Relaxed surfaces of ScTi2N2 (Immm)

Miller indices refer to the conventional cell with roughly a = 3.1 Å, b = 4.2 Å, c = 9.6 Å. A slab's termination, or an adsorbate's site, needn't be the most stable one. Unless it was free, the lattice is the bulk crystal's, which may come from another functional.

A (103) slab (12 N, 6 Sc and 12 Ti atoms), relaxed in r2SCAN:
30
Lattice="4.1263 0 0 -2.0632 6.6956 0 0 0 26.3577" pbc="T T F"
N 0 0.066 7.539
Ti 0 2.067 7.628
N 2.063 2.265 7.564
Sc 2.063 4.521 7.665
Ti 2.063 0.24 7.797
Ti 0 0.027 9.687
N 2.063 4.595 9.822
N 2.063 0.118 9.856
Sc 2.063 2.344 9.855
Ti 0 4.757 9.945
Ti 2.063 4.503 11.894
N 0 4.643 12.048
Sc 2.063 0.186 12.066
N 2.063 2.431 12.077
Ti 0 2.581 12.22
Ti 2.063 2.331 14.138
N 2.063 0.269 14.31
N 0 2.481 14.281
Sc 0 4.726 14.292
Ti 0 0.409 14.464
Ti 2.063 0.155 16.412
N 0 0.317 16.536
Sc 0 2.568 16.503
N 0 4.794 16.501
Ti 2.063 4.885 16.671
Ti 0 4.673 18.56
Sc 0 0.391 18.692
Ti 2.063 2.845 18.73
N 0 2.647 18.794
N 2.063 4.846 18.819

A (001) slab (12 N, 6 Sc and 12 Ti atoms), relaxed in r2SCAN:
30
Lattice="4.1263 0 0 0 6.2214 0 0 0 29.306" pbc="T T F"
Sc 0 0.001 7.628
N 0 1.525 9.053
N 0 4.699 9.052
Ti 2.063 1.453 9.316
Ti 2.063 4.771 9.316
Ti 0 3.113 10.285
Ti 0 0.001 10.535
N 2.063 3.112 10.534
N 2.063 0.002 10.726
Sc 2.063 1.564 12.262
Sc 2.063 4.659 12.263
N 2.063 0.001 13.869
N 2.063 3.11 13.856
Ti 0 -0.001 14.066
Ti 0 3.111 14.068
Ti 2.063 1.555 15.238
Ti 2.063 4.667 15.24
N 0 4.665 15.437
N 0 1.556 15.45
Sc 0 0.007 17.043
Sc 0 3.102 17.044
N 0 4.665 18.58
N 0 1.554 18.772
Ti 2.063 4.665 18.771
Ti 2.063 1.553 19.021
Ti 0 3.213 19.99
Ti 0 6.116 19.99
N 2.063 3.141 20.253
N 2.063 6.188 20.254
Sc 2.063 4.665 21.678

A (105) slab (14 N, 7 Sc and 14 Ti atoms), relaxed in r2SCAN with the first 13 atoms held:
35
Lattice="4.1263 0 0 -2.0632 9.1399 0 0 0 25.7867" pbc="T T F"
N 2.063 6.016 11.272
Ti 0 6.125 11.448
Ti 2.063 8.061 11.623
N 0 8.17 11.799
Sc 2.063 1.2 12.353
N 2.063 3.369 12.907
Ti 0 3.478 13.083
Ti 2.063 5.414 13.258
N 0 5.523 13.434
Sc 0 7.693 13.987
N 2.063 0.723 14.541
Ti 0 0.831 14.717
Ti 2.063 2.767 14.892
Sc 0 0.166 7.55
N 0 2.221 7.968
Ti 2.063 2.308 8.28
Ti 0 4.132 8.514
N 2.063 4.321 8.509
Sc 2.063 6.422 9.149
N 2.063 8.623 9.566
Ti 0 8.778 9.788
Ti 0 1.606 10.042
N 2.063 1.676 10.218
Sc 2.063 3.839 10.757
N 0 2.886 15.07
Sc 0 5.05 15.587
N 0 7.266 16.291
Ti 2.063 0.169 16.482
Ti 2.063 7.349 16.524
N 0 0.236 16.72
Sc 0 2.395 17.193
N 0 4.48 17.814
Ti 2.063 4.629 17.787
Ti 0 6.398 18.153
N 2.063 6.509 18.373

A (011) slab (8 N, 4 Sc and 8 Ti atoms), relaxed in r2SCAN:
20
Lattice="3.1107 0 0 1.5554 5.2265 0 0 0 28.6296" pbc="T T F"
Ti 3.111 4.324 7.557
N 1.555 3.121 7.942
Sc 3.111 1.633 8.593
N 1.555 0.125 9.244
Ti 1.555 4.085 9.848
Ti 1.555 0.772 11.227
N 1.555 4.744 11.792
Sc 3.111 3.264 12.44
N 1.555 1.777 13.052
Ti 3.111 0.521 13.592
Ti 1.555 2.396 15.037
N 3.111 1.141 15.578
Sc 3.111 4.881 16.19
N 1.555 3.4 16.838
Ti 3.111 2.146 17.402
Ti 1.555 4.059 18.782
N 3.111 2.793 19.385
Sc 1.555 1.285 20.036
N 1.555 5.024 20.687
Ti 3.111 3.82 21.072
